Relaxed structures: amorphous Ge23In11Se66

A learned potential made each cell by melting and quenching, and DFT then relaxed it at 0 K.

A cell of the glass, with its volume free (Ge23In10Se65), relaxed in r2SCAN+rVV10:
98
Lattice="14.2114 0 0 0 14.2114 0 0 0 14.2114" pbc="T T T"
In 8.659 0.477 0.139
Se 13.205 0.657 0.086
Se 7.432 5.133 0.377
Ge 3.908 11.293 0.514
Se 0.663 2.177 0.691
Se 7.907 7.371 0.752
Se 10.156 2.455 1.074
Se 3.578 13.598 1.094
Se 4.629 2.944 1.155
Se 14.201 7.638 1.405
In 0.903 12.34 1.443
Se 5.743 10.107 1.499
Ge 12.222 6.319 1.604
Ge 10.767 12.12 1.648
Se 2.216 10.122 1.681
Se 12.749 10.831 1.675
Se 9.284 10.333 1.978
Se 7.015 13.899 1.981
Ge 3.172 4.675 2.067
Ge 7.323 11.634 2.371
Se 4.21 6.77 2.516
Ge 2.134 1.461 2.636
Se 12.64 4.227 2.612
Se 10.773 7.286 3.266
Se 10.525 13.673 3.439
Se 0.449 13.846 3.511
Se 0.19 7.828 3.724
Se 1.978 3.831 3.848
In 13.028 10.051 4.199
Ge 11.318 5.211 4.33
Se 7.853 7.706 4.338
Se 9.336 3.955 4.592
Ge 2.4 12.61 4.651
Ge 4.671 6.578 4.819
Se 7.257 11.471 4.751
Ge 9.483 12.227 5.053
Se 12.729 1.766 5.174
Se 5.829 4.577 5.394
Ge 7.951 5.632 5.558
Se 5.955 8.397 5.557
Se 11.084 10.692 5.925
Se 0.731 11.085 5.855
Se 2.581 6.908 6.077
Se 12.69 5.508 6.266
Se 2.43 0.286 6.425
Se 12.609 13.958 6.393
Se 8.756 13.872 6.71
Se 4.415 11.268 6.895
Ge 12.546 3.27 6.982
Se 9.744 8.087 7.111
In 2.473 9.513 7.096
Se 3.403 3.512 7.684
Se 8.458 6.161 7.818
Ge 3.377 13.038 8.064
Ge 3.197 5.792 8.2
In 0.245 0.243 8.254
Se 10.575 2.93 8.288
Se 13.331 9.1 8.255
In 10.729 0.266 8.398
Se 0.1 2.877 8.5
Se 7.019 10.319 8.834
In 7.278 12.868 8.765
Se 7.142 2.811 9.024
Ge 11.221 8.305 8.982
Se 1.014 5.811 9.21
Se 5.031 6.806 9.217
Se 5.033 14.079 9.396
Se 1.625 12.752 9.618
Se 2.472 9.354 9.724
In 4.641 2.769 9.842
Ge 0.565 8.048 9.834
Se 11.335 6.08 9.862
Se 12.548 0.004 10.328
In 12.338 2.606 10.446
Se 10.709 10.055 10.484
Se 8.998 13.923 10.511
Ge 8.364 9.683 10.663
Ge 8.013 1.872 10.957
Se 7.889 7.374 11.068
Ge 3.607 6.705 11.325
Se 9.732 3.518 11.511
Se 2.709 1.962 11.742
Se 5.125 4.618 11.764
Ge 12.59 6.073 11.861
Se 13.942 8.007 12.106
Se 13.586 4.003 12.257
Se 3.748 11.39 12.359
Se 7.657 10.584 12.734
Se 6.713 1.412 12.823
In 2.751 13.742 12.758
Ge 6.893 8.344 12.999
Se 4.577 8.064 13.144
Se 0.164 13.025 13.212
Ge 3.648 3.601 13.312
Se 10.901 6.334 13.711
Se 10.523 12.977 13.691
Ge 9.511 4.153 13.841
Se 2.112 5.204 14.161

A cell of the glass, with its volume free (Ge23In12Se67), relaxed in r2SCAN+rVV10:
102
Lattice="14.5018 0 0 0 14.5018 0 0 0 14.5018" pbc="T T T"
Se 0.108 12.82 0.062
Se 8.77 9.039 0.151
In 2.95 7.187 0.349
In 13.271 6.544 0.756
Se 0.529 2.783 0.857
In 7.739 1.846 1.071
Ge 3.719 2.118 1.061
Ge 10.343 4.975 1.252
Se 1.812 9.368 1.25
Ge 10.883 9.035 1.404
Se 4.704 5.719 1.501
Se 8.834 13.959 1.503
In 0.362 0.322 1.638
In 11.012 0.981 1.657
Se 2.867 0.046 2.525
Se 0.756 6.205 2.538
Se 5.836 2.631 2.599
Se 9.68 3.043 2.596
Se 11.127 6.718 2.657
Se 5.392 9.321 2.768
Ge 0.619 3.85 2.944
Ge 3.105 9.752 3.159
Se 9.689 10.775 3.344
Se 12.735 14.305 3.265
Ge 5.294 7.012 3.362
Se 13.332 9.628 3.595
Se 5.927 12.634 3.57
Se 7.576 6.514 3.813
In 6.162 0.646 4.239
Se 13.141 3.664 4.227
Se 2.556 3.547 4.286
Se 2.39 11.619 4.365
Ge 2.544 1.219 4.59
In 0.028 7.665 4.791
Ge 11.377 10.073 4.881
Ge 13.279 1.443 4.968
Se 8.65 0.375 5.081
In 8.072 11.866 5.064
Se 3.877 6.526 5.246
Se 2.652 8.58 5.258
Ge 4.509 12.22 5.675
Se 0.702 0.325 5.777
Ge 7.444 5.685 6.019
Se 6.166 10.059 6.032
Se 4.307 0.806 6.083
Se 10.877 8.179 6.162
Se 11.74 12.031 6.224
Se 5.929 3.86 6.333
Se 9.477 4.475 6.403
Se 11.818 1.437 6.814
Se 0.433 6.183 6.848
Se 9.661 11.883 7.287
Se 8.212 0.731 7.374
Ge 7.878 3.067 7.478
Se 12.84 5.435 7.547
Se 7.033 7.231 7.731
Ge 13.061 3.107 8.076
Se 2.462 13.389 8.297
Se 0.767 2.306 8.425
In 10.081 9.307 8.384
Ge 5.885 10.433 8.35
Se 0.972 11.631 8.695
Se 3.998 9.113 8.918
Se 5.866 12.745 8.897
In 8.267 5.911 9.604
Se 10.639 6.914 9.621
Se 7.918 3.366 9.808
Se 7.78 9.882 9.833
Se 12.076 10.354 9.781
Se 2.456 5.083 10.07
Se 11.917 2.98 10.163
Ge 2.395 10.427 10.173
Se 5.233 1.074 10.371
Se 9.508 13.634 10.384
Ge 7.54 12.202 10.509
Ge 0.978 3.193 10.616
Se 0.759 8.744 10.825
In 3.01 14.152 10.774
Ge 11.399 12.196 10.933
Se 13.258 13.643 11.023
Se 13.48 4.338 11.253
Ge 5.128 5.387 11.322
Ge 1.957 6.863 11.608
Se 7.247 7.075 11.719
Se 3.191 11.775 11.92
Se 11.175 7.538 12
Se 1.556 1.471 12.109
Se 4.1 7.537 12.396
Ge 5.603 1.735 12.568
Se 6.872 12.208 12.726
Se 8.066 1.84 12.969
Ge 9.094 7.224 13.209
Se 4.958 3.895 13.29
Ge 12.793 13.623 13.343
In 8.887 13.751 13.274
Se 11.001 11.939 13.357
Se 1.051 5.829 13.545
Se 11.914 1.245 13.753
Se 12.61 8.707 14.087
Se 4.773 0.266 14.209
Se 12.086 4.448 14.34
Se 8.406 5.308 14.497

A cell of the glass, with its volume free (Ge23In10Se65), relaxed in r2SCAN+rVV10:
98
Lattice="14.3722 0 0 0 14.3722 0 0 0 14.3722" pbc="T T T"
In 12.261 1.039 0.003
Ge 5.876 3.322 0.012
Ge 0.818 8.983 0.22
Se 2.991 8.202 0.401
Se 0.416 0.273 0.643
Ge 9.01 2.037 0.843
Ge 3.023 3.32 0.873
Se 8.724 12.275 0.884
Se 4.617 5.037 1.103
In 10.917 10.748 1.146
Se 9.529 4.318 1.24
Se 12.702 6.232 1.215
Ge 0.046 12.356 1.57
Se 9.826 8.388 1.692
Se 6.87 2.087 1.818
Se 10.583 0.695 1.925
Ge 14.301 4.675 1.943
Se 5.979 9.099 2.092
Ge 3.565 9.934 2.081
Se 14.078 9.068 2.344
Se 12.378 12.187 2.719
Ge 0.668 1.361 2.81
Se 2.819 2.277 3.016
Se 13.23 2.877 3.077
Se 1.763 12.447 3.225
Se 1.571 5.558 3.437
Se 5.233 12.989 3.477
Ge 1.128 7.852 3.802
In 6.577 10.8 3.952
Se 3.235 8.678 4.295
Se 8.671 0.542 4.407
Se 9.128 11.115 4.364
Se 0.522 14.053 4.467
Se 5.367 5.287 4.914
Se 8.469 7.795 4.951
Ge 6.507 14.144 5.007
Se 9.069 4.199 5.577
Se 5.607 1.862 5.714
Se 13.915 7.768 5.728
Ge 7.412 5.87 5.864
Ge 7.954 2.175 5.991
Se 12.398 4.657 6.396
Se 5.666 10.169 6.374
Ge 9.019 11.851 6.594
Se 10.966 13.17 6.619
Se 12.323 2.322 6.712
Se 2.128 3.655 6.86
Ge 7.555 8.773 6.918
Se 0.05 9.795 6.879
Se 6.857 12.888 7.081
In 4.279 5.287 7.259
In 0.699 5.787 7.318
Se 2.823 7.428 7.722
Se 14.191 13.115 7.708
Se 3.221 0.046 7.933
Se 7.025 6.753 8.088
Se 8.442 1.283 8.151
Se 9.055 10.103 8.197
Se 11.121 7.59 8.445
Ge 10.714 2.056 8.48
Ge 11.987 5.444 8.678
Ge 12.055 13.007 8.748
Se 5.258 3.685 9.119
In 13.097 9.187 9.07
Ge 1.244 14.176 9.275
In 2.608 3.221 9.463
Se 10.278 4.09 9.592
Se 14.057 5.457 9.736
Se 5.385 11.276 9.849
Ge 4.099 13.262 9.822
Se 11.515 0.52 10.113
Se 11.837 11.19 10.187
Se 0.593 1.803 10.264
In 2.747 7.405 10.357
Se 5.622 0.346 10.905
Se 2.074 12.665 10.903
Se 5.179 7.839 11.022
Se 0.691 8.982 11.104
In 5.213 5.269 11.338
Se 8.646 12.231 11.343
Se 2.553 5.004 11.473
Ge 6.328 12.565 11.656
Se 10.573 6.266 12.472
Se 7.195 4.315 12.733
Se 7.834 8.587 12.711
Se 12.322 3.146 12.878
Se 14.206 7.595 12.865
Se 8.693 1.245 12.959
Se 11.827 13.224 13.011
Se 11.602 9.83 13.204
Ge 9.487 13.393 13.225
Se 4.047 1.959 13.612
Ge 9.929 8.227 13.699
Se 5.238 12.111 13.66
Se 0.611 11.28 13.909
Ge 11.319 4.812 14.174
Se 0.946 3.888 14.341
In 7.038 10.384 14.357

A cell of the glass, with its volume free (Ge23In12Se67), relaxed in r2SCAN+rVV10:
102
Lattice="14.7497 0 0 0 14.7497 0 0 0 14.7497" pbc="T T T"
Se 12.605 6.072 0.107
Ge 10.58 7.239 0.139
Ge 3.741 1.462 0.21
Se 3.024 6.667 0.181
Se 0.644 3.928 0.486
Se 4.127 11.582 0.624
Se 6.515 8.906 1.009
Se 13.224 0.357 1.139
Ge 1.457 8.21 1.178
Ge 6.413 11.218 1.193
Se 8.823 6.115 1.338
Se 10.554 9.299 1.32
Se 4.486 3.378 1.463
Se 2.417 0.075 1.588
Ge 2.524 4.776 1.551
Se 8.485 0.886 2.05
In 0.52 1.832 1.952
Ge 8.543 8.334 2.129
Ge 8.595 13.288 2.063
In 11.004 0.723 2.45
Se 14.331 7.753 2.48
Se 2.978 9.303 2.687
Se 10.845 12.74 2.707
Se 14.726 11.987 2.842
Se 5.848 6.067 3.068
Se 6.969 12.125 3.335
Ge 3.816 7.271 3.653
Se 2.225 5.51 3.813
Se 5.534 1.019 3.907
Se 8.42 3.47 4.198
In 14.409 9.753 4.155
Se 0.688 2.442 4.406
Se 14.167 13.66 4.41
Se 8.43 8.742 4.489
In 3.017 1.394 4.599
Se 11.852 9.558 4.632
Se 11.926 1.724 4.704
Se 10.892 5.783 4.658
Ge 6.68 7.242 4.952
In 11.436 13.589 5.197
In 6.202 3.134 5.64
Se 4.673 8.308 5.616
Ge 9.77 2.233 5.657
Ge 11.888 7.6 5.877
In 6.488 14.356 5.909
Se 1.248 10.418 6.238
Se 9.206 14.741 6.231
Se 3.658 3.496 6.314
Se 3.085 14.073 6.348
Se 14.046 6.807 6.432
Ge 9.66 5.575 6.653
Se 6.645 11.891 6.676
In 0.645 12.99 6.703
Se 7.217 5.767 6.768
Se 11.521 11.701 6.971
Se 10.084 3.453 7.677
Se 6.528 1.531 7.76
Se 10.418 7.531 7.768
In 0.423 8.59 7.896
In 3.871 1.395 7.973
Se 2.811 7.588 8.493
Se 0.356 4.621 8.842
Se 7.475 12.215 8.833
Se 3.655 11.347 8.934
Ge 12.119 12.841 8.904
Se 14.387 13.545 8.997
Se 6.234 8.43 9.616
Se 1.898 1.494 9.68
Se 10.78 14.623 9.736
Ge 4.014 9.171 9.811
Se 4.847 4.439 9.873
In 2.511 5.359 10.002
Se 8.332 5.534 10.127
Ge 5.462 12.437 10.089
Se 5.244 0.042 10.446
Se 14.213 8.532 10.431
Ge 14.079 5.948 10.455
Se 11.936 10.97 10.483
Se 11.852 5.545 10.605
Ge 6.156 6.251 10.646
Ge 3.097 0.519 11.438
Se 10 11.507 11.692
Ge 10.972 13.655 11.887
Se 3.398 9.096 12.103
Ge 1.184 8.325 12.183
Se 5.941 11.558 12.221
Se 1.003 5.887 12.271
Ge 8.528 5.828 12.498
Se 2.418 13.26 12.512
Se 13.255 13.437 12.538
Se 13.533 2.552 12.556
Se 9.762 7.818 12.739
Se 2.822 2.317 12.94
In 11.793 4.445 13.006
Se 6.232 6.257 13.011
Se 9.3 3.835 13.444
Se 10.233 0.439 13.546
Ge 12.61 0.713 13.59
Ge 4.547 13.003 13.555
Se 0.395 9.431 14.111
Se 5.685 0.225 14.327
Se 8.153 12.289 14.705

A cell of the glass, with its volume free (Ge23In10Se65), relaxed in r2SCAN+rVV10:
98
Lattice="14.4562 0 0 0 14.4562 0 0 0 14.4562" pbc="T T T"
In 8.251 6.703 0.136
Se 11.704 6.99 0.138
Se 5.785 5.601 0.248
Se 2.833 3.643 0.254
Se 1.333 6.911 0.534
Se 12.399 9.269 0.525
Ge 7.246 3.658 0.664
Ge 0.322 11.967 1.103
Se 13.503 2.315 1.214
Se 9.722 0.755 1.521
Se 1.739 13.774 1.465
In 6.276 10.207 1.619
Se 6.101 12.77 1.689
In 11.384 13.307 1.863
In 1.095 3.793 2.153
Se 4.196 8.669 2.367
Ge 0.228 0.752 2.604
In 5.508 6.41 2.761
Se 8.153 7.139 2.882
In 11.295 2.195 3.025
Se 7.462 3.262 2.996
Se 11.175 4.866 2.974
Ge 12.362 9.975 3.069
Se 10.405 11.188 3.057
Se 0.081 10.848 3.22
Se 0.126 5.796 3.516
Ge 8.915 5.004 3.631
Se 1.892 1.908 3.773
Se 12.914 14.292 3.865
Ge 6.248 12.377 4.044
Se 7.253 10.179 4.099
Se 4.43 4.72 4.329
Se 12.127 8.207 4.627
Ge 13.267 4.011 4.863
In 4.581 9.61 4.86
Se 7.929 13.847 4.863
Se 4.082 12.151 4.985
In 2.231 5.722 5.162
Se 10.614 1.777 5.587
Se 8.506 5.289 5.911
Se 2.155 8.193 6.02
Se 12.134 11.882 6.363
Se 1.144 3.603 6.475
Ge 11.639 9.578 6.558
Ge 8.963 3.077 6.651
Se 12.308 5.454 6.68
Se 5.788 8.594 6.916
Se 6.777 2.202 6.971
Ge 7.437 14.38 7.141
Se 9.425 9.658 7.471
Ge 3.769 7.868 7.76
Ge 14.122 4.707 7.898
Se 13.819 0.982 8.128
Se 5.764 13.087 8.142
Se 4.256 5.576 8.229
Se 9.105 7.462 8.173
Se 13.186 8.998 8.28
Se 9.53 14.202 8.331
Ge 13.276 11.364 8.405
Se 0.977 12.397 8.505
Se 9.755 3.622 8.837
Se 13.097 2.836 9.394
Se 0.559 6.263 9.371
Se 2.618 9.107 9.441
Ge 2.599 5.139 9.832
Ge 9.281 1.549 9.919
Ge 14.133 13.859 9.886
Se 2.548 2.782 10.072
Se 6.55 10.136 10.24
Se 12.321 12.421 10.32
Ge 9.513 7.414 10.511
In 6.721 13.433 10.546
Se 7.139 1.605 10.9
Ge 4.219 10.137 10.855
Se 11.201 5.758 10.984
Ge 0.446 2.651 11.077
Se 3.353 12.314 11.106
Se 9.022 12.454 11.287
Se 10.479 9.319 11.538
Se 7.499 6.715 11.675
Se 10.718 1.477 11.784
Se 3.321 6.129 11.829
Se 14.132 8.44 11.819
Se 0.355 0.431 11.911
Ge 11.954 7.584 12.262
Ge 6.728 8.92 12.263
Se 5.068 13.03 12.543
Se 14.155 4.346 12.555
Se 4.526 9.088 13.034
In 8.571 0.894 13.253
Ge 1.782 5.217 13.359
Se 8.471 12.751 13.566
Se 9.279 4.354 14.123
Ge 0.257 8.788 14.059
Se 8.093 9.373 14.233
Se 1.705 10.625 14.179
Se 12.821 12.378 14.349
Se 6.286 1.718 14.385

A cell of the glass, with its volume free (Ge23In12Se67), relaxed in r2SCAN+rVV10:
102
Lattice="14.6006 0 0 0 14.6006 0 0 0 14.6006" pbc="T T T"
Ge 6.27 8.163 0.071
Ge 4.534 2.405 0.383
Se 6.697 3.403 0.386
Se 11.892 14.107 0.359
Ge 0.985 3.207 0.471
Se 3.99 8.033 0.885
Se 3.443 11.49 0.905
In 4.619 13.772 0.858
Se 7.167 13.645 1.239
Se 1.014 1.03 1.419
Se 14.408 12.124 1.434
Se 7.337 7.108 1.946
In 7.599 11.177 2.031
Se 11.336 7.538 2.088
In 14.371 9.646 2.058
Se 0.178 4.479 2.317
Se 4.337 1.27 2.509
Ge 5.245 7.709 2.845
Ge 3.774 11.112 3.161
In 7.01 0.869 3.315
Ge 0.254 2.316 3.277
Se 9.629 0.642 3.454
Se 9.892 4.545 3.578
Se 9.637 11.178 3.565
Se 12.559 8.812 3.662
Se 12.76 1.332 3.756
Se 5.751 9.94 3.843
Se 1.871 9.811 4.078
Se 4.454 6.155 4.348
Se 6.426 3.155 4.477
Se 3.511 13.043 4.495
Ge 9.217 13.256 4.621
Se 14.312 13.006 4.768
Se 11.645 5.39 4.96
Se 1.775 2.136 5.133
Se 6.805 13.327 5.053
Se 0.112 6.186 5.3
Ge 8.366 4.063 5.354
In 2.406 7.306 5.429
Ge 1.649 11.892 5.502
In 11.837 2.839 5.613
In 0.047 0.456 6.318
Se 7.925 6.098 6.443
Se 10.741 13.174 6.431
In 0.696 4.159 6.817
Se 9.66 2.832 7.004
Se 13.933 10.057 6.966
Se 11.176 8.251 7.217
In 10.249 5.71 7.503
Se 4.614 11.349 7.545
Se 3.272 4.551 7.607
Se 8.116 10.378 7.635
In 5.869 13.634 7.584
Se 13.482 2.417 7.68
Se 3.123 8.234 7.727
Se 3.685 0.675 7.765
Ge 1.06 11.334 7.875
Ge 9.297 12.395 8.141
Se 6.701 2.897 8.217
In 13.516 8.047 8.533
Se 0.262 13.509 8.581
Ge 4.445 2.695 8.724
Ge 9.934 9.497 8.869
Ge 2.416 6.431 9.024
Se 7.94 14.124 8.983
Se 0.135 5.774 9.154
Se 6.157 6.405 9.224
Se 10.923 11.512 9.659
Se 11.467 5.201 9.79
Ge 4.07 11.131 9.816
Se 1.769 10.509 9.989
In 2.249 14.35 10.137
Ge 6.556 4.241 10.18
Se 1.388 2.187 10.465
Se 9.144 8.175 10.644
Se 4.509 3.294 11.021
Se 12.984 8.796 10.952
Se 4.385 13.156 10.979
Se 12.214 1.006 11.098
Ge 11.26 7.199 11.108
Ge 5.181 7.482 11.092
Se 5.503 9.821 11.208
Se 2.903 6.792 11.292
Se 8.528 4.009 11.454
Se 9.275 13.986 11.85
Ge 14.348 1.464 11.993
Se 13.83 12.276 12.115
Se 7.191 0.323 12.506
Se 0.79 13.921 12.692
Se 6.5 6.648 12.878
Ge 10.928 0.541 13.083
Ge 7.934 2.463 13.176
Se 4.091 0.704 13.425
Se 13.895 3.297 13.415
Se 11.165 6.433 13.367
Se 11.184 10.373 14.058
Se 10.058 2.425 14.215
Se 7.254 10.223 14.245
Ge 12.859 12.045 14.287
Se 3.087 4.213 14.548
Se 14.527 8.179 14.534
Ge 12.175 8.231 14.568
